Relaxed structures: Pm-3m ScAl3(100) on C2/c V2Se9(110)

4 cells of ScAl3(100) on 1 of V2Se9(110), with [001] along [001]; the film is strained by +3.5% and −3.3% in the plane and +0.0% along its normal. The learned potential PET-MAD placed the film on the substrate, for up to three pairs of terminations. DFT then relaxed up to 6 Å on each side of the interface, with the rest of the substrate held and the rest of the film rigid, and the same atoms of each slab alone.

The interface (36 Al, 12 Sc, 54 Se and 12 V atoms), relaxed in r2SCAN+rVV10:
114
Lattice="8.1498 0 0 -0.5548 8.178 0 0 0 50.4" pbc="T T F"
Se 5.01 5.797 7.538
Se 3.109 3.157 8.38
Se 7.029 5.812 8.644
V 5.429 4.095 9.201
Se 5.545 1.676 9.533
Se 1.713 4.207 9.954
Se 1.178 0.809 10.09
Se 2.638 7.87 10.118
Se 7.366 3.017 10.346
V 3.165 2.186 10.722
Se 4.413 4.621 11.157
Se 0.354 6.111 12.214
Se 6.149 7.09 12.224
V 2.14 0.204 12.333
Se 4.249 1.508 12.872
Se 2.251 2.63 13.026
Se 7.84 0.729 13.177
Se 2.791 6.322 13.183
Se 6.31 4.296 14.347
V 7.312 6.608 14.451
Se 1.61 7.539 14.816
Se 0.136 4.526 15.498
Se 5.24 7.455 15.595
Se 3.765 4.442 16.278
V 6.214 5.373 16.643
Se 7.215 7.684 16.746
Se 6.24 3.074 17.916
Se 2.585 5.659 17.91
Se 3.695 1.149 18.117
Se 1.72 2.322 18.137
V 3.792 3.599 18.767
Se 7.421 4.897 18.823
Se 5.003 5.891 18.878
Se 7.214 0.364 20.317
Se 0.928 7.548 20.262
V 2.694 1.662 20.373
Se 4.765 2.939 21.003
Se 2.79 4.113 21.023
Se 0.245 2.188 21.224
Se 3.346 7.78 21.23
Se 6.865 5.755 22.394
V -0.283 8.066 22.497
Se 2.72 0.819 22.863
Se 0.69 5.984 23.545
Se 6.35 0.736 23.642
Se 4.32 5.9 24.324
V 6.768 6.832 24.689
Se 0.175 0.965 24.793
Se 6.748 4.532 25.868
Se 3.244 7.198 25.984
Se 4.056 2.669 26.084
Se 2.157 3.951 26.199
V 4.325 5.065 26.817
Se -0.141 6.272 26.838
Se 5.641 7.301 26.933
Se 1.744 0.938 28.124
Se 7.407 2.183 28.145
V 3.039 3.083 28.375
Se 4.065 0.664 28.696
Se 5.262 4.091 28.958
Se 0.599 3.81 29.205
Se 3.338 5.508 29.15
V 0.559 1.568 30.345
Se 0.223 7.245 30.64
Se 6.291 1.714 30.967
Se 2.921 2.087 31.146
Sc 2.944 7.623 31.082
Sc 7.036 3.922 32.568
Sc 2.858 4.165 32.732
Sc 6.759 8.143 32.665
Al 4.84 6.102 32.822
Al 0.823 6.176 32.849
Al 4.994 1.931 33.024
Al 1.042 1.999 32.974
Al 4.964 4.075 34.711
Al 6.889 6.092 34.704
Al 2.8 6.188 34.748
Al 7.106 1.996 34.805
Al 0.869 4.084 34.756
Al 0.679 8.133 34.761
Al 4.633 8.129 34.764
Al 3.03 2.018 34.853
Al 5.102 2.02 36.837
Sc 2.926 4.084 36.83
Sc 6.988 4.085 36.807
Al 0.747 6.129 36.828
Al 4.828 6.119 36.842
Sc 6.73 8.149 36.846
Al 1.022 2.029 36.852
Sc 2.656 8.152 36.877
Al 3.065 2.028 38.888
Al 7.14 2.028 38.888
Al 0.891 4.074 38.887
Al 4.966 4.074 38.887
Al 2.788 6.117 38.888
Al 6.862 6.117 38.888
Al 0.613 8.163 38.887
Al 4.688 8.163 38.887
Sc 2.926 4.072 40.908
Sc 7.001 4.072 40.908
Sc 2.648 8.162 40.908
Sc 6.723 8.162 40.908
Al 1.028 2.03 40.976
Al 5.103 2.03 40.976
Al 0.75 6.119 40.976
Al 4.825 6.119 40.976
Al 3.067 2.027 43.008
Al 7.142 2.027 43.008
Al 0.887 4.077 43.01
Al 4.962 4.077 43.01
Al 2.79 6.115 43.008
Al 6.865 6.115 43.008
Al 0.61 8.166 43.01
Al 4.685 8.166 43.01

The strained slab of Pm-3m ScAl3(100) alone (36 Al and 12 Sc atoms), relaxed in r2SCAN+rVV10:
48
Lattice="8.1498 0 0 -0.5548 8.178 0 0 0 24" pbc="T T F"
Sc 2.978 4.087 6.849
Sc 7.053 4.087 6.849
Sc 2.701 8.176 6.849
Sc 6.776 8.176 6.849
Al 1.079 2.043 6.976
Al 5.154 2.043 6.975
Al 0.802 6.132 6.975
Al 4.877 6.132 6.975
Al 3.117 2.043 8.902
Al 7.192 2.043 8.902
Al 0.941 4.087 8.903
Al 5.016 4.087 8.903
Al 2.84 6.132 8.902
Al 6.914 6.132 8.902
Al 0.664 8.176 8.903
Al 4.738 8.176 8.903
Al 1.079 2.043 10.968
Al 5.154 2.043 10.968
Sc 2.978 4.087 10.955
Sc 7.053 4.087 10.955
Al 0.802 6.132 10.968
Al 4.877 6.132 10.968
Sc 2.701 8.176 10.955
Sc 6.776 8.176 10.955
Al 3.116 2.042 13.002
Al 7.191 2.042 13.002
Al 0.942 4.088 13.001
Al 5.017 4.088 13.001
Al 2.839 6.131 13.002
Al 6.914 6.131 13.002
Al 0.665 8.177 13.001
Al 4.74 8.177 13.001
Sc 2.977 4.086 15.022
Sc 7.052 4.086 15.022
Sc 2.7 8.175 15.022
Sc 6.774 8.175 15.022
Al 1.079 2.043 15.09
Al 5.154 2.043 15.09
Al 0.802 6.132 15.09
Al 4.876 6.132 15.09
Al 1.216 0.002 17.124
Al 5.291 0.002 17.124
Al 3.119 2.04 17.122
Al 7.193 2.04 17.122
Al 0.938 4.091 17.124
Al 5.013 4.091 17.124
Al 2.841 6.129 17.122
Al 6.916 6.129 17.122

The interface (36 Al, 12 Sc, 54 Se and 12 V atoms), relaxed in r2SCAN+rVV10:
114
Lattice="8.1498 0 0 -0.5548 8.178 0 0 0 50.4" pbc="T T F"
Se 5.01 5.797 7.324
Se 3.109 3.157 8.166
Se 7.029 5.812 8.43
V 5.429 4.095 8.988
Se 5.545 1.676 9.32
Se 1.713 4.207 9.741
Se 1.178 0.809 9.876
Se 2.638 7.87 9.904
Se 7.366 3.017 10.133
V 3.165 2.186 10.509
Se 4.413 4.621 10.944
Se 0.354 6.111 12.001
Se 6.149 7.09 12.011
V 2.14 0.204 12.12
Se 4.249 1.508 12.659
Se 2.251 2.63 12.813
Se 7.84 0.729 12.964
Se 2.791 6.322 12.97
Se 6.31 4.296 14.134
V 7.312 6.608 14.237
Se 1.61 7.539 14.602
Se 0.136 4.526 15.285
Se 5.24 7.455 15.381
Se 3.765 4.442 16.064
V 6.214 5.373 16.429
Se 7.215 7.684 16.533
Se 6.24 3.074 17.703
Se 2.585 5.659 17.697
Se 3.695 1.149 17.904
Se 1.72 2.322 17.924
V 3.792 3.599 18.554
Se 7.421 4.897 18.609
Se 5.003 5.891 18.665
Se 0.928 7.548 20.049
Se 7.214 0.364 20.104
V 2.694 1.662 20.159
Se 4.765 2.939 20.789
Se 2.79 4.113 20.81
Se 0.245 2.188 21.011
Se 3.346 7.78 21.017
Se 6.865 5.755 22.181
V -0.283 8.066 22.284
Se 2.72 0.819 22.649
Se 0.69 5.984 23.332
Se 6.35 0.736 23.428
Se 4.32 5.9 24.111
V 6.768 6.832 24.476
Se 0.175 0.965 24.579
Se 3.141 7.186 25.674
Se 6.788 4.537 25.807
Se 4.127 2.655 26.084
Se 2.163 3.837 26.073
V 4.324 5.128 26.561
Se -0.212 6.404 26.676
Se 5.567 7.399 26.662
V 3.213 3.301 28.323
Se 3.274 5.801 28.651
Se 2.222 0.956 28.783
Se 5.243 4.617 28.888
Se 4.53 1.34 29.078
Se 7.475 2.115 29.095
Se 0.791 3.941 29.314
V 0.922 1.949 30.924
Se 7.227 7.548 31.09
Se 3.21 3.335 31.261
Se 3.102 7.351 31.335
Al 7.28 1.591 32.788
Al 0.969 3.711 32.835
Al 0.886 7.663 32.841
Al 3.343 1.413 32.891
Al 5.248 3.57 32.909
Al 7.072 5.629 32.868
Al 3.031 5.534 32.995
Al 4.972 7.612 32.953
Sc 1.256 1.524 34.902
Sc 5.371 1.5 34.926
Al 3.174 3.534 34.93
Al 6.989 7.641 34.928
Al 7.251 3.545 35.034
Sc 0.969 5.6 34.951
Sc 5.087 5.586 34.98
Al 2.914 7.61 34.99
Al 3.307 1.503 36.992
Al 7.397 1.498 37.007
Al 1.141 3.545 37.011
Al 5.206 3.537 37.005
Al 3.033 5.585 37.001
Al 7.118 5.599 37.013
Al 4.946 7.639 37.001
Al 0.855 7.651 36.994
Sc 1.28 1.501 39.048
Sc 5.355 1.501 39.048
Al 3.178 3.547 39.049
Al 7.253 3.547 39.049
Sc 1.003 5.59 39.048
Sc 5.078 5.59 39.048
Al 2.901 7.636 39.049
Al 6.976 7.636 39.049
Al 3.318 1.506 41.114
Al 7.393 1.506 41.114
Al 1.14 3.547 41.115
Al 5.215 3.547 41.115
Al 3.04 5.596 41.114
Al 7.115 5.596 41.114
Al 0.863 7.636 41.115
Al 4.938 7.636 41.115
Sc 1.279 1.503 43.123
Sc 5.354 1.503 43.123
Al 3.178 3.55 43.14
Al 7.253 3.55 43.14
Sc 1.001 5.592 43.123
Sc 5.076 5.592 43.123
Al 2.9 7.639 43.14
Al 6.975 7.639 43.14

The strained slab of Pm-3m ScAl3(100) alone (36 Al and 12 Sc atoms), relaxed in r2SCAN+rVV10:
48
Lattice="8.1498 0 0 -0.5548 8.178 0 0 0 24" pbc="T T F"
Al 3.318 1.5 6.857
Al 7.393 1.5 6.857
Al 1.144 3.543 6.859
Al 5.219 3.543 6.859
Al 3.041 5.589 6.857
Al 7.116 5.589 6.857
Al 0.867 7.632 6.859
Al 4.941 7.632 6.859
Sc 1.282 1.498 8.949
Sc 5.357 1.498 8.949
Al 3.181 3.543 8.871
Al 7.256 3.543 8.871
Sc 1.005 5.587 8.949
Sc 5.08 5.587 8.949
Al 2.903 7.632 8.871
Al 6.978 7.632 8.871
Al 3.32 1.498 10.999
Al 7.395 1.498 10.999
Al 1.144 3.542 10.999
Al 5.218 3.542 10.999
Al 3.042 5.587 10.999
Al 7.117 5.587 10.999
Al 0.866 7.631 10.999
Al 4.941 7.631 10.999
Sc 1.283 1.497 13.034
Sc 5.357 1.497 13.034
Al 3.181 3.543 13.035
Al 7.256 3.543 13.035
Sc 1.005 5.586 13.034
Sc 5.08 5.586 13.034
Al 2.903 7.632 13.035
Al 6.978 7.632 13.035
Al 3.32 1.503 15.1
Al 7.395 1.503 15.1
Al 1.142 3.543 15.101
Al 5.217 3.543 15.101
Al 3.042 5.592 15.1
Al 7.117 5.592 15.1
Al 0.865 7.632 15.101
Al 4.94 7.632 15.101
Sc 1.281 1.499 17.109
Sc 5.356 1.499 17.109
Al 3.18 3.546 17.126
Al 7.255 3.546 17.126
Sc 1.004 5.588 17.109
Sc 5.079 5.588 17.109
Al 2.903 7.635 17.126
Al 6.978 7.635 17.126
